Relaxed structures: Fm-3m Ca(100) on Pm-3m NiAl(110)

3 cells of Ca(100) on 4 of NiAl(110), with [001] along [001]; the film is strained by +2.9% and −3.0% in the plane and +0.5% along its normal. The learned potential PET-MAD placed the film on the substrate, for up to three pairs of terminations. DFT then relaxed up to 6 Å on each side of the interface, with the rest of the substrate held and the rest of the film rigid, and the same atoms of each slab alone.

The interface (Al24Ca15Ni24), relaxed in r2SCAN+rVV10:
63
Lattice="-5.7145 0 0 -2.8572 -8.0815 0 0 0 38.4" pbc="T T F"
Al -7.144 -8.078 7.242
Al -4.286 -8.078 7.242
Al -4.286 -4.037 7.242
Al -1.429 -4.037 7.242
Ni -5.715 -6.059 7.38
Ni -2.857 -6.059 7.38
Ni -5.715 -2.018 7.38
Ni -2.857 -2.018 7.38
Al -7.144 -6.061 9.303
Al -4.287 -6.061 9.303
Al -4.287 -2.02 9.303
Al -1.429 -2.02 9.303
Ni -5.715 -4.041 9.357
Ni -2.858 -4.041 9.357
Ni -2.858 0 9.357
Ni -0.001 0 9.357
Ni -5.714 -6.061 11.326
Ni -2.857 -6.061 11.326
Al -4.286 -4.041 11.334
Al -1.429 -4.041 11.334
Ni -5.714 -2.021 11.326
Ni -2.857 -2.021 11.326
Al -4.286 0 11.334
Al -1.429 0 11.334
Ni -5.714 -4.034 13.341
Ni -2.856 -8.075 13.365
Al -7.138 -6.06 13.351
Al -4.29 -6.061 13.352
Ni -2.857 -4.039 13.362
Al -4.287 -2.016 13.353
Al -1.426 -2.016 13.352
Ni -2.858 -0.004 13.357
Ni -2.856 -6.052 15.348
Al -7.125 -8.078 15.409
Al -4.303 -8.078 15.409
Ni -5.714 -6.064 15.371
Al -7.105 -4.037 15.388
Al -4.323 -4.037 15.387
Ni -5.716 -1.999 15.37
Ni -2.854 -2.032 15.358
Ni -2.856 -4.029 17.252
Ni -5.713 -0.009 17.342
Al -7.178 -6.052 17.406
Al -4.249 -6.051 17.399
Al -4.271 -2.023 17.403
Al -1.44 -2.02 17.41
Ni -5.715 -8.058 17.46
Ni -5.715 -4.05 17.49
Ca -2.832 -3.783 19.923
Ca -5.692 -0.83 20.015
Ca -5.691 -6.456 20.11
Ca -5.689 -3.673 22.915
Ca -2.832 -1.022 22.945
Ca -2.832 -6.368 22.971
Ca -5.689 -6.381 25.746
Ca -2.832 -3.687 25.746
Ca -5.689 -0.994 25.746
Ca -2.831 -6.384 28.517
Ca -5.688 -3.69 28.517
Ca -2.831 -0.996 28.517
Ca -5.683 -6.386 31.208
Ca -2.826 -3.692 31.208
Ca -5.683 -0.999 31.208

The strained slab of Fm-3m Ca(100) alone (Ca15), relaxed in r2SCAN+rVV10:
15
Lattice="-5.7145 0 0 -2.8572 -8.0815 0 0 0 24" pbc="T T F"
Ca -5.684 -6.383 6.538
Ca -2.826 -3.689 6.538
Ca -5.684 -0.995 6.538
Ca -2.831 -6.38 9.23
Ca -5.689 -3.686 9.23
Ca -2.831 -0.993 9.23
Ca -5.69 -6.377 11.999
Ca -2.833 -3.683 11.999
Ca -5.69 -0.99 11.999
Ca -2.831 -6.38 14.77
Ca -5.689 -3.686 14.77
Ca -2.831 -0.992 14.77
Ca -5.684 -6.382 17.462
Ca -2.827 -3.688 17.462
Ca -5.684 -0.995 17.462
